Relaxed surfaces of Cd5STe4 (R3m)

Miller indices refer to the conventional cell with roughly a = 4.5 Å, c = 55.6 Å. A slab's termination, or an adsorbate's site, needn't be the most stable one. Unless it was free, the lattice is the bulk crystal's, which may come from another functional.

A (11-20) slab (25 Cd, 5 S and 20 Te atoms), relaxed in r2SCAN:
50
Lattice="7.8681 0 0 2.6227 18.5645 0 0 0 23.4653" pbc="T T F"
Te 7.719 9.879 6.842
Te 2.781 13.669 6.885
Te 7.707 17.552 6.886
Te 5.148 6.008 6.953
S 7.834 2.516 7.61
Cd 8.333 14.966 7.634
Cd 7.524 7.242 7.662
Cd 2.188 11.076 7.665
Cd 7.399 0.112 7.811
Cd 5.636 3.558 8.106
Cd 4.033 6.962 9.346
Cd 6.658 10.773 9.292
Cd 3.905 14.505 9.321
Cd 6.638 18.428 9.347
Te 3.972 9.815 9.41
Te 6.614 13.63 9.397
Te 3.988 17.371 9.435
Te 1.379 5.993 9.454
S 3.923 2.433 9.639
Cd 1.358 3.121 9.628
S 7.869 2.399 11.733
Cd 5.306 3.093 11.733
Te 5.285 5.982 11.733
Cd 7.936 7.008 11.733
Te 7.843 9.845 11.733
Cd 2.662 10.745 11.733
Te 2.688 13.601 11.733
Cd 7.892 14.585 11.733
Te 7.879 17.444 11.733
Cd 2.694 18.39 11.733
S 3.923 2.433 13.826
Cd 1.358 3.121 13.837
Te 1.379 5.993 14.012
Te 3.988 17.371 14.031
Cd 4.033 6.962 14.12
Te 3.972 9.815 14.056
Te 6.614 13.63 14.068
Cd 3.905 14.505 14.145
Cd 6.638 18.428 14.119
Cd 6.658 10.773 14.173
Cd 5.636 3.558 15.359
Cd 7.399 0.112 15.654
Cd 7.524 7.242 15.803
Cd 2.188 11.076 15.8
Cd 8.333 14.966 15.831
S 7.834 2.516 15.855
Te 5.148 6.008 16.512
Te 7.719 9.879 16.623
Te 2.781 13.669 16.58
Te 7.707 17.552 16.579

A (10-11) slab (15 Cd, 3 S and 12 Te atoms), relaxed in r2SCAN with the first 10 atoms held:
30
Lattice="4.5426 0 0 -2.2713 18.6108 0 0 0 24.5022" pbc="T T F"
Te 0 6.162 11.114
Cd 0 3.324 11.315
Te 2.271 17.777 11.608
Cd 2.271 14.948 11.808
Te 2.271 10.087 12.152
Cd 2.271 7.262 12.351
S 2.271 2.817 12.665
Cd 2.271 0.279 12.844
Te 0 14.025 13.188
Cd 0 11.196 13.388
Te 2.271 5.928 7.017
Te 0 17.614 7.376
Te 0 9.867 7.93
Cd 2.271 3.559 8.294
Cd 0 7.066 8.271
Cd 0 15.13 8.484
Cd 2.271 18.447 8.799
S 0 2.448 8.954
Cd 2.271 10.637 9.287
Te 2.271 13.686 9.263
Cd 2.271 3.617 15.084
Te 2.271 6.546 15.166
Te 0 18.01 15.588
Cd 0 7.926 15.694
Cd 0 15.111 15.803
Cd 0 0.89 16.037
S 0 3.294 16.233
Te 0 10.61 16.28
Cd 2.271 12.128 16.777
Te 2.271 14.713 17.457

A (11-23) slab (25 Cd, 5 S and 20 Te atoms), relaxed in r2SCAN with the first 18 atoms held:
50
Lattice="7.8681 0 0 -1.3113 18.7029 0 0 0 25.3086" pbc="T T F"
S 0 1.976 10.814
Cd 5.245 2.572 10.887
Te 5.245 5.396 11.232
Cd 0 6.399 11.355
Te 0 9.21 11.699
Cd 2.623 10.221 11.823
Te 2.623 13.037 12.167
Cd 0 14.047 12.291
Te 0 16.861 12.635
Cd 2.623 17.877 12.759
S 3.934 1.7 13.068
Cd 1.311 2.296 13.141
Te 1.311 5.121 13.487
Cd 3.934 6.123 13.61
Te 3.934 8.934 13.954
Cd 6.557 9.945 14.077
Te 6.557 12.761 14.422
Cd 3.934 13.771 14.545
Te -0.052 9.605 6.88
Te 2.795 13.72 7.372
Cd 2.038 11.06 7.68
Te -0.204 17.448 7.842
Cd 0.427 14.78 8.298
Te 1.111 5.84 8.801
S 3.879 2.149 8.852
Cd 2.124 18.426 8.87
Cd 6.761 10.338 9.257
Cd 1.748 3.263 9.448
Te 3.955 9.662 9.39
Cd 3.491 6.942 9.607
Te 6.615 13.227 9.899
Cd 3.938 14.162 9.874
Cd 6.587 18.14 10.341
Te 3.962 17.027 10.42
S 7.737 1.296 15.042
Te 3.908 16.608 14.961
Cd 5.285 2.163 15.143
Cd 6.615 17.4 15.097
Te 5.531 4.96 15.681
Cd 2.194 10.125 15.816
Cd 0.361 6.196 15.961
Cd 0.443 13.88 16.316
Te -0.155 8.862 16.481
Cd 2.109 17.724 16.747
Cd 1.325 2.281 16.758
Te 2.81 12.601 16.884
S 3.725 1.498 17.115
Cd 3.633 4.374 17.479
Te -0.159 16.369 17.467
Te 1.077 4.596 18.276

A (01-12) slab (30 Cd, 6 S and 24 Te atoms), relaxed in r2SCAN with the first 22 atoms held:
60
Lattice="9.0853 0 0 0 18.7489 0 0 0 26.0661" pbc="T T F"
Cd 2.271 6.383 11.085
Cd 6.814 6.383 11.085
Te 2.271 9.188 11.482
Te 6.814 9.188 11.482
Cd 2.271 14.013 12.163
Cd 6.814 14.013 12.163
Te 2.271 16.82 12.56
Te 6.814 16.82 12.56
Cd 0 10.013 12.922
Cd 4.543 10.013 12.922
Cd 2.271 2.198 13.143
Cd 6.814 2.198 13.143
Te 0 12.821 13.319
Te 4.543 12.821 13.319
Te 2.271 5.016 13.541
Te 6.814 5.016 13.541
Cd 0 17.65 14.001
Cd 4.543 17.65 14.001
S 0 1.421 14.357
S 4.543 1.421 14.357
Cd 0 5.833 14.981
Cd 4.543 5.833 14.981
Te 4.542 9.635 7.328
Te 0 10.165 7.335
Cd 0.011 7.676 8.133
Te 4.542 17.602 8.327
Te 0.001 17.681 8.406
Cd 2.455 10.437 8.845
Cd 6.631 10.431 8.846
Cd 4.543 14.934 8.907
Cd 0 14.992 8.948
Te 4.54 5.785 9.442
Te 2.263 13.407 9.375
Te 6.822 13.405 9.377
Te 0.002 5.43 9.611
Cd 2.318 17.996 9.976
Cd 6.767 17.999 9.972
Cd 0.001 2.586 10.132
Cd 4.548 3.187 10.176
S 2.331 1.847 10.614
S 6.758 1.845 10.608
Te 4.547 8.693 15.451
Te 9.081 8.692 15.455
Cd 0.021 13.307 16.132
Cd 4.521 13.305 16.136
Cd 2.27 10.041 16.33
Cd 6.815 10.065 16.337
Te 0.07 16.242 16.495
Te 4.473 16.241 16.497
Cd 4.727 2.054 16.881
Cd 8.901 2.057 16.884
Cd 2.272 17.834 17.146
Cd 6.814 17.55 17.151
Te 4.888 4.811 17.583
Te 8.743 4.812 17.588
Te 2.27 12.435 17.583
Te 6.815 12.484 17.552
S 2.271 1.44 17.714
Cd 2.272 4.348 17.748
S 6.814 1.073 17.932
